Relaxed structures: P63/mmc Mo2GaC(0001) on I-42d ZnGeAs2(110)

11 cells of Mo2GaC(0001) on 2 of ZnGeAs2(110), with [5-4-10] along [1-10]; the film is strained by +3.5% and −2.4% in the plane and −0.6% along its normal. The learned potential PET-MAD placed the film on the substrate, for up to three pairs of terminations. DFT then relaxed up to 6 Å on each side of the interface, with the rest of the substrate held and the rest of the film rigid, and the same atoms of each slab alone.

The interface (48 As, 22 C, 22 Ga, 24 Ge, 44 Mo and 24 Zn atoms), relaxed in r2SCAN+rVV10:
184
Lattice="4.6568 6.5018 0 -9.0777 6.5018 0 0 0 50.4" pbc="T T F"
As -5.522 3.976 7.485
As 1.345 3.976 7.485
As -3.226 7.156 7.718
As 3.641 7.156 7.718
Zn -0.749 3.065 8.257
Ge -5.356 6.154 8.281
Ge 1.511 6.154 8.281
Zn -2.96 9.567 8.257
Zn -4.604 3.311 9.706
Zn 2.263 3.311 9.706
Ge -9.039 6.493 9.815
Ge -2.172 6.493 9.815
As -6.753 7.349 9.831
As 0.114 7.349 9.831
As -2.263 4.05 9.856
As -4.473 10.552 9.856
Ge -1.115 3.236 11.843
As 1.192 4.051 11.819
As -3.323 7.297 11.839
As 3.544 7.297 11.839
Ge -3.326 9.738 11.843
As -1.019 10.553 11.819
Zn -5.63 6.501 11.853
Zn 1.238 6.501 11.853
Zn 0 0 13.837
Ge -4.539 3.251 13.837
Ge 2.328 3.251 13.837
As -2.241 4.062 13.835
Zn -2.21 6.502 13.837
As -6.777 7.317 13.84
As 0.09 7.317 13.84
As -4.452 10.563 13.835
Zn -1.105 3.251 15.836
As -5.672 4.066 15.834
As 1.195 4.066 15.834
Ge -5.644 6.502 15.836
Ge 1.223 6.502 15.836
As -3.347 7.312 15.839
As 3.521 7.312 15.839
Zn -3.316 9.753 15.836
Ge 0 0 17.836
Zn -4.539 3.251 17.836
Zn 2.328 3.251 17.836
As -2.239 4.066 17.838
Ge -2.21 6.502 17.836
As -6.78 7.312 17.833
As 0.087 7.312 17.833
As -4.449 10.568 17.838
As -1.133 0.815 19.833
Ge -1.105 3.251 19.835
As 1.192 4.062 19.838
Zn -5.644 6.502 19.835
Zn 1.223 6.502 19.835
As -3.344 7.317 19.833
Ge -3.316 9.753 19.835
As -1.018 10.563 19.838
Zn 0 0 21.835
Ge -4.539 3.251 21.835
Ge 2.328 3.251 21.835
As -2.241 4.062 21.832
Zn -2.21 6.502 21.835
As -6.777 7.317 21.837
As 0.09 7.317 21.837
As -4.452 10.563 21.832
Zn -1.105 3.251 23.834
As -5.672 4.066 23.831
As 1.195 4.066 23.831
Ge -5.644 6.502 23.834
Ge 1.223 6.502 23.834
As -3.347 7.312 23.836
As 3.521 7.312 23.836
Zn -3.316 9.753 23.834
As -2.328 4.059 25.813
Ge -9.031 6.519 25.792
Ge -2.177 6.493 25.814
As -6.749 7.33 25.819
Zn 0.062 9.694 25.841
As -4.523 10.593 25.797
Zn 2.278 3.256 25.856
As 0.137 7.262 25.892
Zn -5.594 6.43 27.747
As -1.015 0.787 27.809
Ge -1.208 3.318 27.829
As -3.301 7.321 27.789
Ge -3.47 9.769 27.808
As -1.144 10.522 27.806
As 1.102 3.987 27.889
Zn 1.336 6.433 27.89
Zn 0.048 0.163 29.936
Zn -2.229 7.43 29.953
As -4.774 10.107 30.033
Ge 1.132 3.064 30.122
As -2.039 4.2 30.076
As -5.905 6.927 30.108
Ge -0.718 10.016 30.103
As 1.477 7.418 30.152
Mo -3.47 2.92 31.784
Mo -7.542 7.704 31.933
Mo -4.655 8.279 31.932
Mo -0.518 3.564 32.037
Mo 2.428 4.067 32.046
Mo -5.499 5.335 32.027
Mo -3.822 11.201 32.049
Mo -2.514 5.849 32.078
Mo 3.175 7.082 32.13
Mo -1.691 8.843 32.095
Mo 0.357 6.536 32.163
C -7.152 5.922 33.137
C -0.161 1.787 33.175
C -2.223 4.096 33.19
C 0.773 4.707 33.179
C 3.699 5.316 33.206
C -4.219 6.49 33.157
C -6.268 8.864 33.166
C -3.369 9.481 33.164
C -0.391 10.044 33.156
C -1.319 7.08 33.254
C 1.565 7.735 33.251
Mo -8.768 6.541 34.339
Mo -5.893 7.124 34.33
Mo -3.009 7.713 34.328
Mo -1.793 2.409 34.369
Mo 1.155 2.951 34.364
Mo -3.851 4.725 34.362
Mo -0.914 5.26 34.371
Mo 2.027 5.878 34.369
Mo -0.076 8.325 34.394
Mo -4.996 10.038 34.382
Mo -2.09 10.659 34.35
Ga -3.433 2.998 36.444
Ga -0.513 3.589 36.444
Ga 2.408 4.18 36.444
Ga -5.485 5.362 36.444
Ga -2.565 5.953 36.444
Ga 0.356 6.544 36.444
Ga 3.276 7.136 36.444
Ga -7.538 7.727 36.444
Ga -4.617 8.318 36.444
Ga -1.697 8.909 36.444
Ga -3.749 11.273 36.444
Mo -1.78 2.38 38.527
Mo 1.141 2.971 38.527
Mo -3.832 4.745 38.527
Mo -0.912 5.336 38.527
Mo 2.009 5.927 38.527
Mo -8.805 6.518 38.527
Mo -5.885 7.109 38.527
Mo -2.964 7.7 38.527
Mo -0.044 8.291 38.527
Mo -5.017 10.064 38.527
Mo -2.096 10.655 38.527
C -0.124 1.768 39.701
C -2.176 4.133 39.701
C 0.744 4.724 39.701
C 3.665 5.315 39.701
C -7.149 5.906 39.701
C -4.229 6.497 39.701
C -1.308 7.088 39.701
C 1.612 7.679 39.701
C -6.281 8.861 39.701
C -3.36 9.452 39.701
C -0.44 10.043 39.701
Mo -3.44 2.934 40.856
Mo -0.52 3.525 40.856
Mo 2.401 4.116 40.856
Mo -5.493 5.298 40.856
Mo -2.572 5.889 40.856
Mo 0.348 6.481 40.856
Mo 3.269 7.072 40.856
Mo -7.545 7.663 40.856
Mo -4.625 8.254 40.856
Mo -1.704 8.845 40.856
Mo -3.756 11.209 40.856
Ga -1.785 2.34 42.937
Ga 1.136 2.931 42.937
Ga -3.837 4.704 42.937
Ga -0.917 5.295 42.937
Ga 2.004 5.886 42.937
Ga -8.81 6.478 42.937
Ga -5.89 7.069 42.937
Ga -2.969 7.66 42.937
Ga -0.049 8.251 42.937
Ga -5.022 10.024 42.937
Ga -2.101 10.615 42.937

The strained slab of P63/mmc Mo2GaC(0001) alone (22 C, 22 Ga and 44 Mo atoms), relaxed in r2SCAN+rVV10:
88
Lattice="4.6568 6.5018 0 -9.0777 6.5018 0 0 0 24" pbc="T T F"
Mo -3.45 2.981 6.59
Mo -0.529 3.572 6.59
Mo 2.391 4.163 6.59
Mo -5.502 5.346 6.59
Mo -2.582 5.937 6.59
Mo 0.339 6.528 6.59
Mo 3.259 7.119 6.59
Mo -7.555 7.71 6.59
Mo -4.634 8.301 6.59
Mo -1.714 8.892 6.59
Mo -3.766 11.256 6.59
C -0.133 1.811 7.672
C -2.185 4.175 7.672
C 0.736 4.766 7.672
C 3.656 5.357 7.672
C -7.158 5.948 7.672
C -4.237 6.54 7.672
C -1.317 7.131 7.672
C 1.604 7.722 7.672
C -6.29 8.904 7.672
C -3.369 9.495 7.672
C -0.449 10.086 7.672
Mo -1.786 2.398 8.866
Mo 1.134 2.989 8.866
Mo -3.838 4.762 8.866
Mo -0.918 5.353 8.866
Mo 2.003 5.944 8.866
Mo -8.811 6.535 8.866
Mo -5.891 7.126 8.866
Mo -2.97 7.718 8.866
Mo -0.05 8.309 8.866
Mo -5.023 10.082 8.866
Mo -2.102 10.673 8.866
Ga -3.438 3.026 10.945
Ga -0.517 3.617 10.945
Ga 2.403 4.208 10.945
Ga -5.49 5.391 10.945
Ga -2.57 5.982 10.945
Ga 0.351 6.573 10.945
Ga 3.271 7.164 10.945
Ga -7.543 7.755 10.945
Ga -4.622 8.346 10.945
Ga -1.702 8.937 10.945
Ga -3.754 11.301 10.945
Mo -1.785 2.409 13.028
Mo 1.136 3 13.028
Mo -3.837 4.773 13.028
Mo -0.917 5.364 13.028
Mo 2.004 5.955 13.028
Mo -8.81 6.546 13.028
Mo -5.889 7.137 13.028
Mo -2.969 7.728 13.028
Mo -0.048 8.319 13.028
Mo -5.021 10.092 13.028
Mo -2.101 10.684 13.028
C -0.129 1.797 14.203
C -2.181 4.161 14.203
C 0.74 4.752 14.203
C 3.66 5.343 14.203
C -7.154 5.934 14.203
C -4.233 6.525 14.203
C -1.313 7.116 14.203
C 1.608 7.707 14.203
C -6.286 8.89 14.203
C -3.365 9.481 14.203
C -0.445 10.072 14.203
Mo -3.445 2.962 15.358
Mo -0.524 3.553 15.358
Mo 2.396 4.144 15.358
Mo -5.497 5.327 15.358
Mo -2.577 5.918 15.358
Mo 0.344 6.509 15.358
Mo 3.264 7.1 15.358
Mo -7.55 7.691 15.358
Mo -4.629 8.282 15.358
Mo -1.709 8.873 15.358
Mo -3.761 11.237 15.358
Ga -1.79 2.368 17.438
Ga 1.131 2.959 17.438
Ga -3.842 4.733 17.438
Ga -0.921 5.324 17.438
Ga 1.999 5.915 17.438
Ga -8.815 6.506 17.438
Ga -5.894 7.097 17.438
Ga -2.974 7.688 17.438
Ga -0.053 8.279 17.438
Ga -5.026 10.052 17.438
Ga -2.106 10.643 17.438
